Relaxed surfaces of CaY7Si8Te24 (P312)

Miller indices refer to the conventional cell with roughly a = 14.5 Å, c = 7.3 Å. A slab's termination, or an adsorbate's site, needn't be the most stable one. Unless it was free, the lattice is the bulk crystal's, which may come from another functional.

A (0001) slab (1 Ca, 8 Si, 24 Te and 7 Y atoms), relaxed in RPBE:
40
Lattice="14.5557 0 0 -7.2779 12.6056 0 0 0 19.2676" pbc="T T F"
Te 2.502 0.007 7.581
Te 13.298 2.163 7.581
Te 6.033 10.435 7.581
Te 6.055 2.117 7.654
Te 2.403 4.2 7.652
Te 9.695 4.186 7.654
Te -1.211 6.305 7.657
Te 6.083 6.304 7.654
Te -4.842 8.425 7.652
Te 2.423 8.404 7.657
Te -1.212 10.502 7.657
Te 2.439 12.587 7.652
Si -0.024 4.188 8.467
Si 7.278 4.202 8.471
Si -3.639 10.532 8.467
Si 3.663 10.491 8.467
Ca 0 0 9.634
Y 7.278 0.006 9.634
Y 3.601 2.079 9.634
Y 10.954 2.079 9.634
Y 3.644 6.3 9.634
Y 10.911 6.3 9.634
Y 0 8.404 9.634
Y 7.278 8.447 9.634
Si 0.024 4.188 10.801
Si 7.278 4.202 10.797
Si -3.663 10.491 10.801
Si 3.639 10.532 10.801
Te 8.501 2.117 11.613
Te -2.403 4.2 11.615
Te 4.86 4.186 11.613
Te 1.211 6.305 11.61
Te 8.472 6.304 11.613
Te -2.423 8.404 11.61
Te 4.842 8.425 11.615
Te 1.212 10.502 11.61
Te -2.439 12.587 11.615
Te 12.053 0.007 11.687
Te 1.258 2.163 11.687
Te 8.523 10.435 11.687

A (0001) slab with CO added as an adsorbate (1 C, 1 Ca, 1 O, 8 Si, 24 Te and 7 Y atoms), relaxed in RPBE with the first 24 atoms held:
42
Lattice="14.5557 0 0 -7.2779 12.6056 0 0 0 19.2676" pbc="T T F"
Te 2.502 0.007 6.331
Te 13.298 2.163 6.331
Te 6.033 10.435 6.331
Te 6.055 2.117 6.404
Te 2.403 4.2 6.402
Te 9.695 4.186 6.404
Te -1.211 6.305 6.407
Te 6.083 6.304 6.404
Te -4.842 8.425 6.402
Te 2.423 8.404 6.407
Te -1.212 10.502 6.407
Te 2.439 12.587 6.402
Si -0.024 4.188 7.217
Si 7.278 4.202 7.221
Si -3.639 10.532 7.217
Si 3.663 10.491 7.217
Ca 0 0 8.384
Y 7.278 0.006 8.384
Y 3.601 2.079 8.384
Y 10.954 2.079 8.384
Y 3.644 6.3 8.384
Y 10.911 6.3 8.384
Y 0 8.404 8.384
Y 7.278 8.447 8.384
Si 7.278 4.2 9.547
Si 0.023 4.187 9.551
Si -3.663 10.492 9.551
Si 3.64 10.532 9.551
Te 12.055 0.007 10.436
Te 8.502 2.116 10.365
Te 1.257 2.162 10.436
Te -2.403 4.201 10.367
Te 4.861 4.185 10.364
Te 1.21 6.305 10.361
Te 8.471 6.302 10.364
Te -2.423 8.405 10.361
Te 4.842 8.424 10.367
Te 8.522 10.436 10.436
Te 1.212 10.501 10.361
Te -2.438 12.587 10.367
C 7.304 4.35 14.722
O 7.347 5.058 15.615

A (0001) slab with CO2H added as an adsorbate (1 C, 1 Ca, 1 H, 2 O, 8 Si, 24 Te and 7 Y atoms), relaxed in RPBE with the first 24 atoms held:
44
Lattice="14.5557 0 0 -7.2779 12.6056 0 0 0 19.2676" pbc="T T F"
Te 2.502 0.007 6.331
Te 13.298 2.163 6.331
Te 6.033 10.435 6.331
Te 6.055 2.117 6.404
Te 2.403 4.2 6.402
Te 9.695 4.186 6.404
Te -1.211 6.305 6.407
Te 6.083 6.304 6.404
Te -4.842 8.425 6.402
Te 2.423 8.404 6.407
Te -1.212 10.502 6.407
Te 2.439 12.587 6.402
Si -0.024 4.188 7.217
Si 7.278 4.202 7.221
Si -3.639 10.532 7.217
Si 3.663 10.491 7.217
Ca 0 0 8.384
Y 7.278 0.006 8.384
Y 3.601 2.079 8.384
Y 10.954 2.079 8.384
Y 3.644 6.3 8.384
Y 10.911 6.3 8.384
Y 0 8.404 8.384
Y 7.278 8.447 8.384
Si 7.291 4.195 9.545
Si 3.634 10.535 9.549
Si -0.108 4.423 9.564
Si -3.698 10.476 9.552
Te 1.148 2.26 10.338
Te 4.863 4.187 10.346
Te 12.056 0.012 10.422
Te 8.502 2.117 10.363
Te 12.089 4.235 10.428
Te 8.463 6.296 10.359
Te 1.222 6.373 10.429
Te -2.433 8.417 10.357
Te 4.824 8.427 10.362
Te 1.208 10.507 10.355
Te 8.498 10.464 10.437
Te -2.495 12.593 10.381
H 3.107 1.204 12.186
C 1.67 2.447 12.569
O 2.673 1.661 12.95
O 1.031 3.178 13.261
